Relaxed structures: F-43m ZnTe(110) on P-3m1 CaMg2As2(10-11)

4 cells of ZnTe(110) on 3 of CaMg2As2(10-11), with [1-10] along [2-1-1-3]; the film is strained by +4.5% and −4.6% in the plane and −0.5% along its normal. The learned potential PET-MAD placed the film on the substrate, for up to three pairs of terminations. DFT then relaxed up to 6 Å on each side of the interface, with the rest of the substrate held and the rest of the film rigid, and the same atoms of each slab alone.

The interface (36 As, 18 Ca, 36 Mg, 36 Te and 36 Zn atoms), relaxed in r2SCAN+rVV10:
162
Lattice="2.1677 8.031 0 -13.0063 0 0 0 0 51.2" pbc="T T F"
Mg -10.84 3.81 6.694
Mg -6.505 3.81 6.694
Mg -2.169 3.81 6.694
As -8.672 5.143 7.126
As -4.336 5.143 7.126
As -0.001 5.143 7.126
Ca -10.839 7.335 7.493
Ca -6.504 7.335 7.493
Ca -2.168 7.335 7.493
As -10.84 1.392 7.672
As -6.505 1.392 7.672
As -2.17 1.392 7.672
Mg -8.672 2.651 8.489
Mg -4.337 2.651 8.489
Mg -0.001 2.651 8.489
Mg -8.672 5.541 9.745
Mg -4.336 5.541 9.745
Mg -0.001 5.541 9.745
As -10.84 6.877 10.471
As -6.505 6.877 10.471
As -2.169 6.877 10.471
Ca -10.839 1.017 10.754
Ca -6.503 1.017 10.754
Ca -2.168 1.017 10.754
As -8.672 3.16 11.068
As -4.336 3.16 11.068
As -0.001 3.16 11.068
Mg -10.839 4.477 11.754
Mg -6.503 4.477 11.754
Mg -2.168 4.477 11.754
Mg -10.839 7.329 13.077
Mg -6.503 7.329 13.077
Mg -2.168 7.329 13.077
As -10.839 0.606 13.801
As -6.503 0.606 13.801
As -2.168 0.606 13.801
Ca -8.671 2.765 14.075
Ca -4.335 2.765 14.075
Ca 0 2.765 14.075
As -10.839 4.924 14.349
As -6.503 4.924 14.349
As -2.168 4.924 14.349
Mg -8.671 6.232 15.073
Mg -4.335 6.232 15.073
Mg 0 6.232 15.073
Mg -10.839 1.053 16.396
Mg -6.503 1.053 16.396
Mg -2.168 1.053 16.396
As -8.671 2.362 17.12
As -4.335 2.362 17.12
As 0 2.362 17.12
Ca -10.839 4.52 17.394
Ca -6.503 4.52 17.394
Ca -2.168 4.52 17.394
As -8.671 6.679 17.668
As -4.335 6.679 17.668
As 0 6.679 17.668
Mg -10.839 7.988 18.392
Mg -6.503 7.988 18.392
Mg -2.168 7.988 18.392
Mg -8.671 2.808 19.715
Mg -4.335 2.808 19.715
Mg 0 2.808 19.715
As -6.545 4.146 20.41
As -2.159 4.114 20.37
As -10.806 4.128 20.531
Ca -8.686 6.303 20.629
Ca -4.329 6.245 20.698
Ca 0.007 6.271 20.727
As -8.703 0.356 20.99
As -4.321 0.41 20.956
As 0.034 0.415 21.032
Mg -6.524 1.687 21.602
Mg -2.166 1.747 21.721
Mg -10.799 1.727 21.762
Mg -6.491 4.571 23.006
Mg -2.143 4.588 22.957
Mg -10.816 4.674 23.166
As -4.326 5.84 23.665
As -0.032 5.94 23.712
Ca -2.18 7.97 23.908
Ca -6.352 7.963 24.047
Ca -0.143 0.055 24.099
As -6.488 2.088 24.126
As -2.163 2.217 24.327
As -8.653 5.926 24.307
As -10.751 2.191 24.42
Mg -4.359 3.464 24.8
Mg -8.518 3.388 24.966
Mg -0.048 3.639 25.048
Zn -9.443 6.188 26.709
Zn -10.834 2.235 27.008
Te -4.526 7.184 27.131
Te -12.748 0.538 27.235
Te -11.613 4.728 27.285
Te -5.57 3.22 27.428
Zn -4.927 0.801 27.942
Zn -3.746 4.912 28.002
Te -9.155 1.899 29.201
Te -8.078 5.967 29.183
Zn -5.964 7.512 29.341
Zn -0.999 1.302 29.372
Zn 0.134 5.403 29.438
Zn -7.178 3.564 29.526
Te -1.941 3.845 29.455
Te -0.954 7.86 29.47
Zn -10.491 2.442 31.435
Zn -9.392 6.485 31.432
Te -12.586 0.898 31.536
Te -5.607 2.871 31.531
Zn -3.508 4.418 31.527
Te -4.541 6.87 31.494
Zn -4.633 0.401 31.56
Te -11.464 4.911 31.571
Zn -1.06 1.437 33.652
Te -9.1 1.89 33.651
Zn -7.021 3.444 33.652
Te -2.055 3.898 33.651
Zn 0.024 5.452 33.652
Te -8.016 5.905 33.651
Zn -5.937 7.46 33.652
Te -0.971 7.913 33.651
Zn -4.582 0.433 35.793
Te -12.623 0.886 35.792
Zn -10.543 2.441 35.793
Te -5.577 2.894 35.792
Zn -3.498 4.448 35.793
Te -11.539 4.902 35.792
Zn -9.46 6.456 35.793
Te -4.494 6.909 35.792
Zn -1.06 1.437 37.934
Te -9.1 1.89 37.934
Zn -7.021 3.444 37.934
Te -2.055 3.898 37.934
Zn 0.024 5.452 37.934
Te -8.016 5.905 37.934
Zn -5.937 7.46 37.934
Te -0.971 7.913 37.934
Zn -4.594 0.447 40.044
Zn -10.555 2.455 40.044
Zn -3.51 4.462 40.044
Zn -9.471 6.47 40.044
Te -12.643 0.899 40.093
Te -5.597 2.907 40.093
Te -11.559 4.915 40.093
Te -4.514 6.923 40.093
Te -9.093 1.9 42.178
Te -2.048 3.908 42.178
Te -8.009 5.916 42.178
Te -0.964 7.923 42.178
Zn -1.042 1.441 42.293
Zn -7.003 3.449 42.293
Zn 0.042 5.457 42.293
Zn -5.919 7.464 42.293
Zn -5.031 0.61 43.775
Zn -10.993 2.618 43.775
Zn -3.948 4.626 43.775
Zn -9.909 6.633 43.775
Te 0.238 0.95 44.531
Te -5.723 2.957 44.531
Te 1.322 4.965 44.531
Te -4.639 6.973 44.531

The strained slab of F-43m ZnTe(110) alone (36 Te and 36 Zn atoms), relaxed in r2SCAN+rVV10:
72
Lattice="2.1677 8.031 0 -13.0063 0 0 0 0 30.72" pbc="T T F"
Te 0.243 0.95 6.622
Te -5.719 2.958 6.623
Te 1.326 4.965 6.622
Te -4.635 6.973 6.624
Zn -5.027 0.61 7.378
Zn -10.987 2.617 7.378
Zn -3.943 4.625 7.377
Zn -9.905 6.633 7.377
Zn -1.042 1.439 8.86
Zn -7.003 3.447 8.86
Zn 0.043 5.455 8.86
Zn -5.918 7.464 8.861
Te -9.094 1.898 8.974
Te -2.047 3.906 8.974
Te -8.008 5.914 8.973
Te -0.965 7.921 8.974
Zn -4.594 0.445 11.107
Te -12.643 0.897 11.063
Zn -10.555 2.453 11.107
Te -5.597 2.905 11.064
Zn -3.509 4.461 11.107
Te -11.559 4.913 11.064
Zn -9.471 6.468 11.106
Te -4.513 6.921 11.064
Zn -1.062 1.436 13.218
Te -9.102 1.89 13.218
Zn -7.023 3.444 13.218
Te -2.057 3.897 13.218
Zn 0.022 5.452 13.218
Te -8.018 5.905 13.218
Zn -5.939 7.46 13.218
Te -0.973 7.913 13.218
Zn -4.584 0.432 15.36
Te -12.625 0.886 15.359
Zn -10.546 2.44 15.36
Te -5.58 2.893 15.359
Zn -3.5 4.448 15.36
Te -11.541 4.901 15.359
Zn -9.462 6.456 15.36
Te -4.496 6.909 15.359
Zn -1.062 1.436 17.501
Te -9.102 1.89 17.5
Zn -7.023 3.444 17.501
Te -2.057 3.897 17.5
Zn 0.022 5.452 17.501
Te -8.018 5.905 17.5
Zn -5.939 7.46 17.501
Te -0.973 7.913 17.5
Zn -4.596 0.446 19.61
Zn -10.557 2.454 19.61
Zn -3.512 4.462 19.61
Zn -9.473 6.47 19.61
Te -12.645 0.899 19.659
Te -5.599 2.907 19.659
Te -11.561 4.915 19.659
Te -4.516 6.922 19.659
Te -9.095 1.9 21.745
Te -2.05 3.908 21.745
Te -8.011 5.915 21.745
Te -0.966 7.923 21.745
Zn -1.044 1.441 21.86
Zn -7.005 3.449 21.86
Zn 0.04 5.456 21.86
Zn -5.921 7.464 21.86
Zn -5.034 0.61 23.341
Zn -10.995 2.617 23.341
Zn -3.95 4.625 23.341
Zn -9.911 6.633 23.341
Te 0.236 0.949 24.098
Te -5.725 2.957 24.098
Te 1.32 4.965 24.098
Te -4.642 6.972 24.098
